Relaxed structures from a DFT study of gaseous SbHMe; name: hydrido(methyl)antimony

They can include metastable forms and fragments. An ion may have rearranged or come apart. Learned potentials proposed many of the starting structures.

The neutral form of SbHMe (1 C, 4 H and 1 Sb atoms, doublet), relaxed in ωB97X-D3(BJ):
6
pbc="F F F"
Sb -0.487 0.027 -1.553
H -0.343 -1.668 -1.411
C 0.128 0.366 0.479
H 0.134 1.437 0.682
H -0.562 -0.126 1.165
H 1.13 -0.035 0.638

The cation of SbHMe (1 C, 4 H and 1 Sb atoms, charge +1, singlet), relaxed in ωB97X-D3(BJ):
6
pbc="F F F"
Sb -0.473 -0.077 -1.513
H -0.292 -1.748 -1.255
C 0.113 0.417 0.435
H 0.105 1.493 0.592
H -0.566 -0.087 1.133
H 1.113 0.002 0.608

The anion of SbHMe (1 C, 4 H and 1 Sb atoms, charge -1, singlet), relaxed in ωB97X-D3(BJ):
6
pbc="F F F"
Sb -0.492 0.353 -1.551
H -0.462 -1.361 -1.745
C 0.156 0.248 0.552
H 0.208 1.273 0.931
H -0.555 -0.309 1.166
H 1.146 -0.203 0.648
